Relaxed structures from a DFT study of In on B's site at the coherent twin boundary on (111) in BAs (F-43m); a rotation twin

They can include metastable forms, forms that only their symmetry keeps from distorting, and reference structures, such as a clean host or a free molecule. Many lattices were held, and may come from another functional. Learned potentials proposed many of the starting structures, and made any amorphous part.

A periodic cell with the fault and a point defect at one site (144 As, 143 B and 1 In atoms), relaxed in r2SCAN:
288
Lattice="10.1538 -5.8623 0 0 11.7246 0 0 0 33.2042" pbc="T T T"
As 5.076 -2.931 2.042
As 8.462 -2.932 2.042
As 0 0 2.045
As 3.384 0 2.045
As 6.769 0 2.045
As 1.692 2.93 2.045
As 5.076 2.93 2.045
As 8.46 2.931 2.042
As 0 5.861 2.042
As 3.384 5.862 2.045
As 6.768 5.861 2.042
As 1.692 8.794 2.042
B 6.769 -3.909 2.725
B 1.693 -0.977 2.733
B 5.077 -0.977 2.733
B 8.462 -0.978 2.731
B 0 1.954 2.733
B 3.385 1.954 2.735
B 6.769 1.954 2.733
B 1.692 4.885 2.733
B 5.077 4.885 2.733
B 8.461 4.884 2.731
B 0 7.816 2.725
B 3.385 7.817 2.731
As 6.769 -3.909 4.79
As 1.692 -0.978 4.803
As 5.077 -0.978 4.803
As 8.463 -0.978 4.8
As -0.001 1.953 4.803
As 3.384 1.954 4.804
As 6.769 1.953 4.803
As 1.692 4.885 4.803
As 5.077 4.885 4.803
As 8.46 4.884 4.8
As 0 7.816 4.79
As 3.384 7.817 4.8
B 3.384 -1.954 5.491
B 6.77 -1.959 5.483
B 1.692 0.977 5.493
B 5.077 0.977 5.493
B 8.466 0.978 5.483
B 0 3.908 5.491
B 3.385 3.908 5.493
B 6.769 3.908 5.491
B 10.152 3.903 5.483
B 1.689 6.842 5.483
B 5.08 6.842 5.483
B 8.457 6.84 5.483
As 6.774 -1.962 7.548
As 8.47 0.976 7.548
As 10.149 3.9 7.548
As 1.688 6.847 7.548
As 5.081 6.847 7.548
As 8.452 6.838 7.548
As 3.384 -1.954 7.561
As 1.688 0.974 7.563
As 5.081 0.974 7.563
As 0 3.907 7.561
As 3.384 3.912 7.563
As 6.768 3.907 7.561
B 5.08 -2.928 8.25
B 8.463 -2.936 8.25
B 6.789 -0.012 8.221
B 8.459 2.926 8.25
B 10.133 5.85 8.221
B 0.005 5.862 8.25
B 3.385 5.885 8.221
B 6.764 5.862 8.25
B 1.689 8.797 8.25
B 3.384 -0.002 8.255
B 1.69 2.932 8.255
B 5.078 2.932 8.255
As 5.082 -2.927 10.346
As 8.463 -2.939 10.346
As 6.802 -0.02 10.296
As 8.46 2.924 10.346
As 10.121 5.843 10.296
As 0.007 5.864 10.346
As 3.385 5.9 10.296
As 6.762 5.864 10.346
As 1.687 8.798 10.346
As 3.384 -0.006 10.351
As 1.687 2.933 10.351
As 5.081 2.933 10.35
B 6.778 -1.96 11.044
B 10.151 -1.953 11.046
B 1.641 0.947 10.984
B 5.127 0.947 10.984
B 8.47 0.972 11.044
B 6.771 3.909 11.046
B 10.145 3.902 11.044
B 3.384 3.966 10.984
B 1.692 6.849 11.044
B 5.077 6.849 11.044
B 8.452 6.834 11.044
B 3.384 9.767 11.046
As 1.42 0.819 13.01
As 5.349 0.819 13.01
As 3.385 4.222 13.01
As 6.805 -1.995 13.125
As 3.385 -1.95 13.119
As 8.515 0.966 13.125
As 0.004 3.905 13.119
As 6.765 3.905 13.119
As 10.118 3.867 13.125
As 8.408 6.828 13.125
As 1.675 6.891 13.125
As 5.095 6.891 13.125
B 6.769 -3.909 13.821
B 10.07 -3.92 13.813
B 5.128 -1.044 13.813
B 8.472 -0.983 13.819
B 6.852 1.943 13.813
In 3.385 1.954 13.834
B 8.451 4.879 13.819
B 1.66 4.962 13.813
B 5.109 4.962 13.813
B 0 7.816 13.821
B 3.385 7.828 13.819
B 1.641 10.68 13.813
As 6.769 -3.909 15.9
As 10.151 -3.914 15.9
As 5.083 -0.977 15.9
As 8.467 -0.981 15.897
As 6.772 1.948 15.9
As 1.696 4.89 15.9
As 5.074 4.89 15.9
As 8.456 4.882 15.897
As 0 7.816 15.9
As 3.385 7.823 15.897
As 1.686 10.747 15.9
As 3.385 1.954 16.249
B 5.077 -2.93 16.595
B 8.462 -2.933 16.595
B 6.775 -0.004 16.593
B 8.46 2.93 16.595
B 0.002 5.862 16.595
B 3.385 5.869 16.593
B 6.768 5.862 16.595
B 10.148 5.859 16.593
B 1.692 8.795 16.595
B 3.384 -0.047 16.672
B 1.652 2.954 16.672
B 5.117 2.954 16.672
As 8.459 -2.929 18.673
As 3.385 -0.041 18.723
As 6.771 -0.001 18.669
As 10.151 0.001 18.673
As 8.464 2.933 18.673
As 1.657 2.951 18.723
As 5.112 2.951 18.723
As 3.385 5.864 18.669
As 6.772 5.863 18.673
As 10.152 5.861 18.669
As 1.693 8.79 18.673
As 5.077 8.79 18.673
B 8.462 -4.883 19.361
B 6.767 -1.955 19.361
B 10.131 -1.941 19.396
B 1.687 0.974 19.371
B 5.082 0.974 19.371
B 8.461 0.979 19.361
B 3.385 3.914 19.371
B 6.792 3.921 19.396
B 1.691 6.838 19.361
B 5.078 6.837 19.361
B 3.385 9.744 19.396
B 0.002 9.77 19.361
As 8.462 -4.884 21.435
As 6.768 -1.954 21.435
As 1.689 0.975 21.44
As 5.08 0.975 21.44
As 8.461 0.978 21.435
As 3.385 3.912 21.44
As 1.692 6.838 21.435
As 5.077 6.838 21.435
As 0.001 9.771 21.435
As 10.142 -1.947 21.454
As 6.782 3.915 21.454
As 3.385 9.756 21.454
B 6.769 -3.908 22.123
B 10.151 -3.907 22.129
B 5.077 -0.98 22.129
B 8.454 -0.973 22.135
B 3.385 1.954 22.123
B 6.772 1.956 22.129
B 1.69 4.887 22.129
B 5.08 4.887 22.129
B 8.469 4.89 22.135
B 0 7.816 22.123
B 3.385 7.807 22.135
B 1.692 10.744 22.129
As 6.769 -3.908 24.193
As 10.153 -3.908 24.196
As 5.078 -0.978 24.196
As 8.457 -0.974 24.2
As 3.385 1.954 24.193
As 6.77 1.954 24.196
As 1.692 4.886 24.196
As 5.077 4.886 24.196
As 8.466 4.888 24.199
As 0 7.817 24.193
As 3.385 7.811 24.199
As 1.692 10.747 24.196
B 8.46 -2.93 24.885
B 0.002 0.001 24.889
B 3.385 0 24.883
B 6.767 0.001 24.889
B 10.153 0.001 24.885
B 1.692 2.931 24.883
B 5.077 2.931 24.883
B 8.463 2.932 24.885
B 3.385 5.86 24.889
B 6.77 5.863 24.885
B 1.692 8.792 24.885
B 5.077 8.792 24.885
As 5.077 -2.932 26.975
As 8.461 -2.931 26.975
As 0.001 0.001 26.977
As 3.384 0 26.974
As 6.768 0.001 26.977
As 1.692 2.931 26.974
As 5.077 2.931 26.974
As 8.462 2.931 26.975
As -0.001 5.863 26.975
As 3.384 5.861 26.977
As 6.769 5.863 26.975
As 1.692 8.793 26.975
B 6.769 -3.908 27.669
B 1.693 -0.977 27.669
B 5.076 -0.977 27.669
B 8.461 -0.977 27.669
B 0 1.955 27.669
B 3.385 1.954 27.668
B 6.769 1.955 27.669
B 1.692 4.885 27.669
B 5.077 4.885 27.669
B 8.462 4.886 27.669
B 0 7.817 27.669
B 3.385 7.816 27.669
As 6.769 -3.908 29.735
As 1.693 -0.977 29.734
As 5.076 -0.977 29.734
As 8.461 -0.977 29.734
As 0 1.955 29.734
As 3.384 1.954 29.734
As 6.769 1.955 29.734
As 1.692 4.885 29.734
As 5.077 4.885 29.734
As 8.461 4.885 29.734
As 0 7.817 29.735
As 3.384 7.817 29.734
B 8.462 -4.885 30.422
B 3.385 -1.954 30.422
B 6.769 -1.954 30.422
B 1.692 0.977 30.422
B 5.077 0.977 30.422
B 8.461 0.977 30.422
B 0 3.908 30.422
B 3.385 3.908 30.422
B 6.769 3.908 30.422
B 1.692 6.839 30.422
B 5.077 6.839 30.422
B 0 9.771 30.422
As 8.461 -4.886 32.491
As 3.384 -1.954 32.49
As 6.769 -1.954 32.491
As 1.692 0.977 32.491
As 5.077 0.977 32.491
As 8.461 0.977 32.491
As 0 3.908 32.49
As 3.384 3.908 32.491
As 6.769 3.908 32.49
As 1.692 6.839 32.491
As 5.076 6.839 32.491
As 0 9.771 32.491
B 5.076 -2.931 33.178
B 8.462 -2.931 33.178
B 0 0 33.18
B 3.385 0 33.18
B 6.769 0 33.18
B 1.693 2.931 33.18
B 5.077 2.931 33.18
B 8.461 2.931 33.178
B 0 5.862 33.178
B 3.385 5.862 33.18
B 6.769 5.862 33.178
B 1.693 8.794 33.178

A periodic cell with the fault and a point defect at one site (144 As, 143 B and 1 In atoms), relaxed in r2SCAN:
288
Lattice="10.1538 -5.8623 0 0 11.7246 0 0 0 33.2042" pbc="T T T"
As 3.385 -0.317 1.932
As 1.419 3.088 1.932
As 5.351 3.088 1.932
As 8.408 -2.921 2.05
As 0.005 0.002 2.045
As 6.765 0.002 2.045
As 10.118 0.04 2.05
As 8.515 2.941 2.05
As 3.385 5.857 2.045
As 6.805 5.902 2.05
As 1.675 8.742 2.049
As 5.094 8.742 2.05
B 6.77 -3.909 2.746
B 10.071 -3.897 2.738
B 5.109 -1.055 2.738
B 8.451 -0.972 2.744
B 6.853 1.965 2.738
B 8.473 4.891 2.744
B 1.642 4.951 2.738
B 5.128 4.951 2.738
B 0 7.816 2.746
B 3.384 7.804 2.744
B 1.66 10.67 2.738
In 3.385 1.953 2.753
As 6.769 -3.909 4.825
As 10.151 -3.903 4.825
As 5.073 -0.983 4.825
As 8.455 -0.974 4.821
As 6.772 1.96 4.825
As 1.686 4.884 4.825
As 5.083 4.884 4.825
As 8.468 4.888 4.821
As 0 7.816 4.825
As 3.384 7.809 4.821
As 1.696 10.742 4.825
As 3.384 1.954 5.169
B 8.463 -4.884 5.519
B 6.767 -1.954 5.519
B 10.147 -1.951 5.519
B 8.46 0.978 5.519
B 6.776 3.912 5.519
B 1.692 6.837 5.519
B 5.077 6.837 5.519
B 0.002 9.771 5.519
B 3.385 9.763 5.519
B 1.653 0.954 5.595
B 5.116 0.954 5.595
B 3.385 3.953 5.595
As 6.771 -1.955 7.596
As 10.151 -1.953 7.593
As 1.657 0.957 7.644
As 5.111 0.957 7.644
As 8.463 0.975 7.596
As 3.384 3.948 7.644
As 6.771 3.909 7.593
As 10.151 3.907 7.596
As 1.692 6.842 7.596
As 5.076 6.842 7.596
As 8.459 6.837 7.596
As 3.384 9.768 7.593
B 5.079 -2.93 8.286
B 8.461 -2.934 8.286
B 3.384 -0.006 8.295
B 6.791 -0.013 8.32
B 1.687 2.934 8.295
B 5.081 2.934 8.295
B 8.461 2.928 8.286
B 10.132 5.85 8.32
B 0.002 5.864 8.286
B 3.384 5.887 8.32
B 6.766 5.864 8.286
B 1.689 8.795 8.286
As 5.078 -2.929 10.381
As 8.462 -2.933 10.381
As 3.384 -0.003 10.387
As 6.78 -0.007 10.399
As 1.689 2.933 10.387
As 5.079 2.933 10.387
As 8.46 2.929 10.381
As 0.002 5.863 10.381
As 3.384 5.875 10.399
As 6.766 5.863 10.381
As 10.142 5.856 10.399
As 1.69 8.795 10.381
B 6.771 -1.959 11.083
B 10.152 -1.953 11.077
B 1.688 0.975 11.078
B 5.079 0.975 11.078
B 8.466 0.977 11.083
B 3.384 3.912 11.078
B 6.77 3.909 11.077
B 10.15 3.903 11.083
B 1.689 6.844 11.083
B 5.079 6.844 11.083
B 8.455 6.839 11.083
B 3.384 9.769 11.077
As 8.458 -4.884 13.147
As 6.769 -1.957 13.147
As 10.152 -1.953 13.143
As 1.691 0.977 13.144
As 5.077 0.977 13.144
As 8.464 0.978 13.147
As 3.384 3.909 13.144
As 6.77 3.909 13.143
As 10.153 3.905 13.147
As 1.69 6.841 13.147
As 5.079 6.841 13.147
As 3.384 9.769 13.143
B 6.768 -3.908 13.838
B 10.152 -3.908 13.831
B 5.076 -0.978 13.831
B 8.461 -0.977 13.833
B 3.384 1.954 13.831
B 6.769 1.954 13.831
B 1.691 4.886 13.831
B 5.077 4.886 13.831
B 8.461 4.885 13.833
B -0.001 7.816 13.838
B 3.384 7.816 13.833
B 1.691 10.747 13.831
As 6.769 -3.908 15.904
As 1.692 -0.977 15.9
As 5.076 -0.977 15.9
As 8.461 -0.977 15.901
As -0.001 1.954 15.9
As 3.384 1.954 15.9
As 6.769 1.954 15.9
As 1.692 4.885 15.9
As 5.077 4.885 15.9
As 8.461 4.885 15.901
As 0 7.816 15.904
As 3.384 7.816 15.901
B 5.076 -2.931 16.59
B 8.461 -2.931 16.59
B 0 0 16.589
B 3.384 0 16.588
B 6.768 0 16.589
B 1.692 2.931 16.588
B 5.076 2.931 16.589
B 8.461 2.931 16.59
B -0.001 5.862 16.59
B 3.384 5.862 16.589
B 6.769 5.862 16.59
B 1.692 8.793 16.59
As 5.077 -2.931 18.658
As 8.462 -2.931 18.658
As 0 0 18.658
As 3.385 0 18.657
As 6.769 0 18.658
As 1.693 2.931 18.657
As 5.077 2.931 18.658
As 8.461 2.931 18.658
As 0 5.862 18.658
As 3.385 5.862 18.658
As 6.769 5.862 18.658
As 1.693 8.793 18.658
B 8.462 -4.886 19.346
B 3.385 -1.954 19.346
B 6.769 -1.954 19.346
B 1.692 0.977 19.346
B 5.077 0.977 19.346
B 8.461 0.977 19.346
B 0 3.908 19.346
B 3.385 3.908 19.346
B 6.769 3.908 19.346
B 1.692 6.839 19.346
B 5.077 6.839 19.346
B 0 9.77 19.346
As 8.462 -4.886 21.415
As 3.385 -1.954 21.414
As 6.769 -1.954 21.415
As 1.692 0.977 21.415
As 5.077 0.977 21.415
As 8.461 0.977 21.415
As 0 3.908 21.414
As 3.385 3.908 21.415
As 6.769 3.908 21.414
As 1.693 6.839 21.415
As 5.077 6.839 21.415
As 0 9.771 21.415
B 6.769 -3.908 22.102
B 1.693 -0.977 22.102
B 5.076 -0.977 22.102
B 8.462 -0.977 22.103
B 0 1.954 22.102
B 3.385 1.954 22.103
B 6.769 1.954 22.102
B 1.692 4.885 22.102
B 5.077 4.885 22.102
B 8.461 4.885 22.103
B 0 7.816 22.102
B 3.385 7.817 22.103
As 6.769 -3.908 24.17
As 1.693 -0.977 24.169
As 5.076 -0.977 24.169
As 8.462 -0.977 24.17
As 0.001 1.955 24.169
As 3.385 1.954 24.171
As 6.769 1.955 24.169
As 1.692 4.885 24.169
As 5.077 4.885 24.169
As 8.462 4.885 24.17
As 0 7.817 24.17
As 3.385 7.817 24.17
B 5.078 -2.931 24.86
B 8.461 -2.932 24.86
B 0.002 0.001 24.856
B 3.385 0 24.861
B 6.768 0.001 24.856
B 1.693 2.931 24.861
B 5.077 2.931 24.861
B 8.462 2.931 24.86
B 0 5.863 24.86
B 3.385 5.861 24.856
B 6.769 5.863 24.86
B 1.692 8.793 24.86
As 0.004 0.002 26.944
As 6.766 0.002 26.943
As 3.385 5.858 26.943
As 8.461 -2.931 26.951
As 3.385 0 26.952
As 1.693 2.931 26.952
As 5.077 2.931 26.952
As 8.463 2.932 26.951
As -0.001 5.863 26.951
As 6.771 5.863 26.951
As 1.693 8.792 26.951
As 5.077 8.792 26.951
B 6.77 -3.908 27.647
B 1.692 -0.977 27.643
B 5.078 -0.977 27.643
B 8.455 -0.973 27.636
B 0.001 1.953 27.643
B 3.385 1.954 27.649
B 6.77 1.953 27.643
B 1.693 4.885 27.643
B 5.077 4.885 27.643
B 8.469 4.889 27.636
B 0 7.816 27.647
B 3.385 7.808 27.636
As 6.77 -3.909 29.715
As 10.152 -3.906 29.709
As 5.076 -0.98 29.709
As 8.449 -0.97 29.696
As 3.385 1.954 29.719
As 6.771 1.956 29.709
As 1.69 4.885 29.709
As 5.081 4.885 29.709
As 8.475 4.892 29.696
As 0 7.816 29.715
As 3.385 7.801 29.696
As 1.694 10.744 29.709
B 8.465 -4.883 30.402
B 6.766 -1.954 30.402
B 10.133 -1.942 30.371
B 1.692 0.976 30.406
B 5.079 0.976 30.406
B 8.46 0.979 30.402
B 3.385 3.91 30.406
B 6.791 3.92 30.371
B 1.692 6.836 30.402
B 5.078 6.836 30.402
B 3.385 9.746 30.371
B 0.004 9.771 30.402
As 10.122 -1.936 32.425
As 6.802 3.926 32.425
As 3.385 9.733 32.425
As 8.465 -4.88 32.477
As 6.763 -1.955 32.477
As 1.688 0.974 32.479
As 5.082 0.974 32.479
As 8.459 0.982 32.477
As 3.385 3.913 32.479
As 1.689 6.834 32.476
As 5.08 6.834 32.477
As 0.006 9.77 32.476
B 3.385 -0.059 33.106
B 1.642 2.96 33.106
B 5.128 2.96 33.106
B 8.453 -2.927 33.168
B 6.772 -0.002 33.173
B 10.146 0.005 33.168
B 8.471 2.935 33.168
B 3.385 5.864 33.173
B 6.778 5.867 33.168
B 10.152 5.861 33.173
B 1.692 8.783 33.168
B 5.078 8.783 33.168

A periodic cell with the fault and a point defect at one site (144 As, 143 B and 1 In atoms), relaxed in r2SCAN:
288
Lattice="10.1538 -5.8623 0 0 11.7246 0 0 0 33.2042" pbc="T T T"
As 5.071 -2.926 2.058
As 8.455 -2.93 2.062
As 3.387 0.007 2.062
As 6.769 0.002 2.062
As 1.697 2.933 2.062
As 5.081 2.936 2.058
As 8.464 2.928 2.062
As -0.001 5.858 2.058
As 3.384 5.864 2.062
As 6.766 5.87 2.062
As 1.688 8.791 2.062
As -0.001 0.002 2.407
B 6.763 -3.903 2.755
B 1.731 -0.997 2.833
B 5.075 -0.974 2.756
B 8.461 -0.976 2.757
B -0.001 2.001 2.833
B 3.389 1.959 2.755
B 6.77 1.956 2.756
B 1.692 4.886 2.756
B 5.078 4.888 2.757
B 8.422 4.865 2.833
B -0.001 7.812 2.755
B 3.383 7.819 2.757
As 6.767 -3.905 4.831
As 5.079 -0.977 4.834
As 8.462 -0.972 4.834
As 3.386 1.957 4.831
As 6.766 1.955 4.834
As 1.691 4.89 4.835
As 5.074 4.885 4.835
As 0 7.816 4.831
As 3.387 7.818 4.835
As 1.727 -0.995 4.884
As 0 1.996 4.884
As 8.426 4.867 4.884
B 8.456 -4.88 5.533
B 6.771 -1.951 5.523
B 1.697 0.982 5.533
B 5.076 0.977 5.523
B 8.459 0.981 5.523
B 3.382 3.911 5.523
B 1.694 6.843 5.523
B 5.077 6.839 5.523
B 0 9.767 5.533
B 3.406 -1.965 5.557
B 0 3.936 5.557
B 6.747 3.898 5.557
As 8.458 -4.882 7.601
As 3.397 -1.96 7.613
As 6.77 -1.952 7.595
As 1.695 0.981 7.601
As 5.076 0.978 7.595
As 8.461 0.98 7.595
As 0 3.924 7.613
As 3.383 3.91 7.595
As 6.757 3.903 7.613
As 1.693 6.842 7.595
As 5.078 6.84 7.595
As 0 9.769 7.601
B 5.085 -2.934 8.296
B 8.462 -2.926 8.29
B 0 0.002 8.285
B 3.388 0 8.29
B 6.769 0.002 8.285
B 1.692 2.937 8.29
B 5.07 2.929 8.296
B 8.458 2.932 8.29
B 0 5.873 8.296
B 3.385 5.864 8.285
B 6.766 5.862 8.29
B 1.696 8.794 8.29
As 5.082 -2.932 10.383
As 8.462 -2.929 10.38
As 0.001 0.001 10.377
As 3.386 0.001 10.38
As 6.77 0.001 10.378
As 1.693 2.933 10.38
As 5.074 2.93 10.383
As 8.461 2.931 10.38
As 0.001 5.868 10.383
As 3.385 5.863 10.378
As 6.769 5.863 10.38
As 1.694 8.794 10.38
B 8.462 -4.884 11.072
B 3.387 -1.954 11.073
B 6.771 -1.952 11.075
B 1.693 0.978 11.072
B 5.078 0.977 11.075
B 8.461 0.979 11.075
B 0.001 3.911 11.073
B 3.384 3.91 11.075
B 6.768 3.908 11.073
B 1.694 6.841 11.075
B 5.077 6.839 11.075
B 0.001 9.771 11.072
As 8.463 -4.885 13.137
As 3.386 -1.954 13.138
As 6.771 -1.953 13.139
As 1.693 0.977 13.138
As 5.078 0.976 13.139
As 8.462 0.978 13.139
As 0.001 3.909 13.138
As 3.385 3.909 13.139
As 6.77 3.908 13.138
As 1.694 6.84 13.139
As 5.078 6.839 13.139
As 0.001 9.771 13.138
B 6.771 -3.908 13.826
B 1.694 -0.977 13.825
B 5.078 -0.977 13.827
B 8.463 -0.977 13.827
B 0.001 1.954 13.825
B 3.386 1.954 13.826
B 6.77 1.954 13.827
B 1.693 4.886 13.827
B 5.078 4.885 13.827
B 8.463 4.885 13.825
B 0.001 7.817 13.826
B 3.386 7.816 13.827
As 6.771 -3.909 15.895
As 1.694 -0.978 15.894
As 5.078 -0.978 15.895
As 8.463 -0.978 15.895
As 0.002 1.954 15.894
As 3.386 1.954 15.895
As 6.771 1.954 15.895
As 1.694 4.885 15.895
As 5.079 4.885 15.895
As 8.463 4.885 15.894
As 0.002 7.816 15.895
As 3.386 7.816 15.895
B 5.078 -2.932 16.583
B 8.463 -2.932 16.583
B 0.002 -0.001 16.583
B 3.386 -0.001 16.583
B 6.771 -0.001 16.583
B 1.694 2.93 16.583
B 5.078 2.931 16.583
B 8.463 2.931 16.583
B 0.002 5.862 16.583
B 3.386 5.862 16.583
B 6.771 5.862 16.583
B 1.694 8.793 16.583
As 5.078 -2.932 18.651
As 8.463 -2.932 18.652
As 0.002 -0.001 18.652
As 3.386 -0.001 18.652
As 6.771 -0.001 18.651
As 1.694 2.93 18.652
As 5.079 2.93 18.651
As 8.463 2.93 18.652
As 0.002 5.861 18.651
As 3.386 5.861 18.651
As 6.771 5.861 18.652
As 1.694 8.792 18.652
B 8.463 -4.886 19.34
B 3.386 -1.955 19.34
B 6.77 -1.955 19.339
B 1.694 0.976 19.34
B 5.078 0.976 19.339
B 8.463 0.976 19.339
B 0.001 3.907 19.34
B 3.386 3.907 19.339
B 6.771 3.907 19.34
B 1.693 6.838 19.339
B 5.078 6.839 19.339
B 0.001 9.769 19.34
As 8.463 -4.887 21.409
As 3.385 -1.955 21.409
As 6.77 -1.955 21.407
As 1.694 0.976 21.409
As 5.079 0.977 21.407
As 8.463 0.975 21.407
As 0.001 3.906 21.409
As 3.387 3.907 21.407
As 6.771 3.907 21.409
As 1.693 6.838 21.407
As 5.078 6.839 21.407
As 0.001 9.769 21.409
B 6.77 -3.909 22.097
B 1.693 -0.978 22.098
B 5.078 -0.977 22.094
B 8.461 -0.979 22.094
B 0.001 1.952 22.098
B 3.386 1.953 22.097
B 6.772 1.952 22.094
B 1.695 4.883 22.094
B 5.078 4.885 22.094
B 8.463 4.884 22.098
B 0.001 7.815 22.097
B 3.384 7.814 22.094
As 6.768 -3.908 24.165
As 1.692 -0.978 24.166
As 5.077 -0.976 24.161
As 8.461 -0.98 24.161
As 0.001 1.952 24.166
As 3.387 1.954 24.165
As 6.772 1.952 24.161
As 1.695 4.882 24.161
As 5.078 4.886 24.161
As 8.463 4.884 24.166
As 0.001 7.813 24.165
As 3.383 7.815 24.161
B 5.071 -2.929 24.846
B 5.084 2.934 24.846
B 0.001 5.854 24.846
B 8.462 -2.932 24.854
B 0.001 -0.001 24.86
B 3.385 -0.001 24.854
B 6.77 -0.001 24.855
B 1.693 2.93 24.854
B 8.462 2.93 24.854
B 3.385 5.861 24.855
B 6.769 5.861 24.854
B 1.693 8.792 24.854
As 5.063 -2.924 26.931
As 8.457 -2.932 26.944
As 3.387 0.003 26.944
As 6.769 -0.001 26.948
As 1.696 2.931 26.944
As 5.09 2.938 26.931
As 8.464 2.927 26.945
As 0 5.846 26.931
As 3.385 5.862 26.948
As 6.767 5.865 26.944
As 1.69 8.789 26.944
As 0 -0.001 26.954
B 6.747 -3.896 27.613
B 1.694 -0.979 27.646
B 5.075 -0.975 27.642
B 8.46 -0.981 27.642
B 0 1.955 27.646
B 3.407 1.966 27.613
B 6.773 1.954 27.642
B 1.694 4.881 27.642
B 5.079 4.888 27.642
B 8.46 4.884 27.646
B 0 7.791 27.613
B 3.381 7.817 27.642
As 6.737 -3.889 29.663
As 1.697 -0.98 29.717
As 5.074 -0.972 29.713
As 8.458 -0.981 29.713
As -0.001 1.96 29.716
As 3.416 1.973 29.663
As 6.774 1.954 29.713
As 1.695 4.881 29.713
As 5.079 4.891 29.713
As 8.456 4.883 29.717
As -0.001 7.78 29.664
As 3.378 7.816 29.713
B 8.411 -4.856 30.343
B 1.742 1.007 30.343
B 0 9.713 30.344
B 3.386 -1.955 30.409
B 6.761 -1.948 30.405
B 5.085 0.982 30.405
B 8.46 0.968 30.405
B 0 3.911 30.409
B 3.392 3.914 30.405
B 6.767 3.907 30.409
B 1.693 6.83 30.405
B 5.068 6.844 30.405
As 8.187 -4.726 32.374
As 1.965 1.136 32.374
As -0.001 9.457 32.374
As 3.38 -1.95 32.485
As 6.733 -1.912 32.491
As 8.443 0.927 32.491
As 5.129 0.989 32.491
As -0.001 3.905 32.485
As 6.773 3.912 32.485
As 3.42 3.95 32.491
As 1.709 6.79 32.491
As 5.023 6.851 32.491
B 5.066 -2.924 33.184
B 8.41 -2.863 33.179
In -0.001 0.001 33.196
B 3.467 0.012 33.179
B 6.769 0.001 33.187
B 5.087 2.939 33.184
B 8.429 2.855 33.179
B 1.743 2.999 33.179
B -0.001 5.852 33.184
B 3.384 5.864 33.187
B 6.685 5.874 33.179
B 1.724 8.718 33.179
